Relaxed surfaces of Ag2CdGeTeSe3 (Cm)

Miller indices refer to the conventional cell with roughly a = 8.7 Å, b = 8.5 Å, c = 7.5 Å, beta = 124.5°. A slab's termination, or an adsorbate's site, needn't be the most stable one. Unless it was free, the lattice is the bulk crystal's, which may come from another functional.

A (010) slab (6 Ag, 3 Cd, 3 Ge, 9 Se and 3 Te atoms), relaxed in r2SCAN+rVV10 with the first 10 atoms held:
24
Lattice="7.3454 0 0 -2.6018 6.9915 0 0 0 26.4685" pbc="T T F"
Ag 4.712 6.935 10.998
Ag 2.34 3.439 11.335
Se 4.779 4.371 11.348
Cd 3.598 0.1 13.234
Te 6.206 1.091 13.234
Ge -1.332 3.644 13.234
Se 0.878 4.446 13.234
Ag 2.34 3.439 15.133
Se 4.779 4.371 15.12
Ag 4.712 6.935 15.47
Se 2.775 0.944 7.006
Ag 0.5 0.569 7.763
Te 1.52 4.491 8.761
Ge 3.598 0.062 8.958
Se 5.836 0.976 9.099
Cd -0.83 3.448 9.632
Se 2.457 0.814 10.951
Se 2.457 0.814 15.517
Cd -0.83 3.448 16.837
Se 5.836 0.976 17.369
Ge 3.598 0.062 17.511
Te 1.52 4.491 17.707
Ag 0.5 0.569 18.706
Se 2.775 0.944 19.462

A (111) slab (8 Ag, 4 Cd, 4 Ge, 12 Se and 4 Te atoms), relaxed in r2SCAN+rVV10 with the first 12 atoms held:
32
Lattice="5.9114 0 0 2.838 10.691 0 0 0 27.147" pbc="T T F"
Se 3.109 0.939 11.31
Ag 7.467 9.54 11.683
Te 5.669 7.527 12.189
Cd 7.301 5.302 12.598
Se 5.747 3.156 12.843
Ag 1.375 1.082 13.227
Se 2.875 9.655 13.92
Ge 4.236 7.775 14.297
Se 2.983 5.801 14.67
Ag 4.503 3.711 15.044
Te 2.705 1.698 15.549
Cd 7.175 10.164 15.959
Se 5.9 10.476 7.247
Se 6.193 6.625 7.463
Ge 6.9 8.683 8.166
Te 5.546 2.534 8.616
Ag 7.078 4.734 8.982
Cd 1.433 0.489 9.239
Se 2.869 8.789 9.543
Ag 4.802 6.815 9.636
Se 3.137 4.917 10.581
Ge 4.378 2.905 10.884
Se 5.774 7.887 16.128
Ag 1.797 6.042 17.031
Se 5.883 3.935 17.263
Ge 1.179 1.899 17.657
Ag 4.057 7.715 17.944
Se 3.014 10.424 17.999
Cd 3.737 4.403 18.788
Ag 4.135 0.762 19.078
Te 2.399 6.629 19.648
Se 2.318 2.287 19.707

A (221) slab (10 Ag, 5 Cd, 5 Ge, 15 Se and 5 Te atoms), relaxed in r2SCAN+rVV10 with the first 8 atoms held:
40
Lattice="5.9114 0 0 -0.1092 16.8584 0 0 0 23.1912" pbc="T T F"
Ag 1.375 0.913 11.462
Se 5.747 3.021 11.499
Ag 1.556 9.509 11.635
Cd 1.389 5.173 11.687
Te 5.669 7.435 11.729
Se 0.036 11.631 11.686
Ge 1.289 13.64 11.714
Se -0.072 15.557 11.719
Se 5.691 15.752 6.805
Se 0.217 7.474 6.914
Te 5.576 3.137 7.315
Se 5.665 11.211 7.352
Ag 0.617 13.595 7.824
Cd 1.159 0.782 7.933
Ag 1.098 5.315 8.033
Ge 0.938 9.347 8.006
Ag 4.779 7.236 9.118
Ag 4.917 15.759 9.243
Se 2.827 9.223 9.354
Ge 4.309 3.116 9.542
Se 3.203 1.003 9.598
Se 3.098 5.175 9.618
Cd 4.238 11.601 9.621
Te 2.715 13.91 9.561
Se 2.658 13.364 13.659
Te 2.8 1.206 13.829
Se 3.007 5.211 13.825
Se 3.012 9.393 13.818
Cd 4.106 15.54 13.782
Ge 4.158 7.311 13.87
Ag 4.834 3.229 13.982
Ag 4.797 11.558 14.077
Ag 0.878 5.119 15.258
Ge 0.791 1.071 15.353
Cd 0.877 9.563 15.395
Ag 0.71 13.631 15.365
Se 5.449 7.257 15.821
Se 5.598 15.954 16.004
Se -0.019 2.954 16.363
Te 5.526 11.584 16.69

A (111) slab (12 Ag, 6 Cd, 6 Ge, 18 Se and 6 Te atoms), relaxed in r2SCAN+rVV10 with the first 16 atoms held:
48
Lattice="5.9114 0 0 2.838 10.691 0 0 0 33.8673" pbc="T T F"
Se 2.875 9.655 13.92
Ge 4.236 7.775 14.297
Se 2.983 5.801 14.67
Ag 4.503 3.711 15.044
Te 2.705 1.698 15.549
Cd 7.175 10.164 15.959
Se 5.621 8.018 16.203
Ag 7.16 5.944 16.587
Se 5.822 3.825 17.281
Ge 1.272 1.946 17.657
Se 2.856 10.663 18.031
Ag 4.377 8.573 18.404
Te 2.579 6.56 18.909
Cd 4.21 4.335 19.319
Se 2.657 2.189 19.563
Ag 4.196 0.115 19.947
Se 6.107 6.5 7.409
Se 5.843 10.38 7.353
Ge 6.77 8.526 8.247
Te 5.541 2.45 8.61
Ag 7.101 4.642 8.921
Cd 1.355 0.366 9.31
Se 2.819 8.615 9.526
Ag 4.995 6.828 9.731
Se 3.18 4.96 10.474
Ge 4.355 2.919 10.848
Se 3.058 0.986 11.364
Ag 7.745 9.854 11.546
Te 5.791 7.75 12.182
Cd 1.46 5.421 12.485
Se 5.762 3.278 12.76
Ag 1.261 1.155 13.258
Se 5.706 8.686 20.665
Ge 7.069 6.774 21.055
Se 5.718 4.853 21.487
Ag 1.457 2.834 21.797
Te 5.541 0.78 22.299
Cd 4.071 9.197 22.739
Se 2.669 6.925 22.906
Ag 4.568 5.089 23.88
Se 2.783 2.974 24.043
Ge 4.004 0.935 24.398
Ag 6.872 6.732 24.724
Se 5.84 9.461 24.751
Cd 6.548 3.432 25.572
Ag 3.888 10.49 25.829
Se 5.131 1.307 26.46
Te 5.254 5.665 26.475

A (221) slab (16 Ag, 8 Cd, 8 Ge, 24 Se and 8 Te atoms), relaxed in r2SCAN+rVV10 with the first 24 atoms held:
64
Lattice="5.9114 0 0 -0.1092 16.8584 0 0 0 29.5839" pbc="T T F"
Ag 1.556 9.509 11.635
Cd 1.389 5.173 11.687
Te 5.669 7.435 11.729
Se 0.036 11.631 11.686
Ge 1.289 13.64 11.714
Se -0.072 15.557 11.719
Ag 4.213 11.389 13.593
Se 2.674 13.498 13.63
Ag 4.503 3.127 13.766
Se 2.983 5.249 13.817
Ge 4.236 7.258 13.845
Cd 4.227 15.65 13.818
Te 2.705 1.053 13.86
Se 2.875 9.175 13.85
Ag 1.248 5.007 15.724
Se 5.621 7.116 15.761
Cd 1.263 9.268 15.949
Ag 1.429 13.603 15.897
Se -0.091 15.725 15.948
Ge 1.272 0.876 15.976
Se 5.822 2.793 15.981
Te 5.543 11.53 15.991
Se 2.657 0.734 17.892
Ag 4.086 15.484 17.855
Se 5.69 15.765 6.804
Se 0.231 7.494 6.947
Te 5.563 3.149 7.247
Se 5.721 11.238 7.321
Ag 0.648 13.628 7.826
Cd 1.157 0.811 7.912
Ag 1.093 5.301 8.01
Ge 0.98 9.375 8.002
Ag 4.739 7.206 9.112
Ag 4.935 15.772 9.248
Se 2.858 9.252 9.368
Ge 4.328 3.121 9.494
Se 3.214 1.011 9.563
Se 3.085 5.161 9.601
Cd 4.288 11.624 9.58
Te 2.733 13.909 9.574
Ag 1.396 0.916 11.403
Se 5.74 3.016 11.444
Cd 4.226 2.91 18.115
Te 2.629 5.21 18.121
Ag 4.426 7.326 18.115
Ge 4.128 11.321 18.145
Se 2.762 13.28 18.142
Se 2.765 9.371 18.173
Se 5.49 11.094 20.093
Se -0.01 2.944 20.201
Cd 1.04 13.266 20.201
Te 5.539 15.788 20.211
Ge 1.166 5.042 20.271
Se -0.028 7.107 20.26
Ag 1.779 0.941 20.404
Ag 1.689 9.273 20.595
Ag 3.781 2.86 21.643
Ge 3.532 15.666 21.747
Cd 3.754 7.264 21.849
Ag 3.536 11.371 21.796
Se 2.408 4.966 22.257
Se 2.524 13.702 22.421
Se 2.87 0.701 22.766
Te 2.532 9.304 23.165
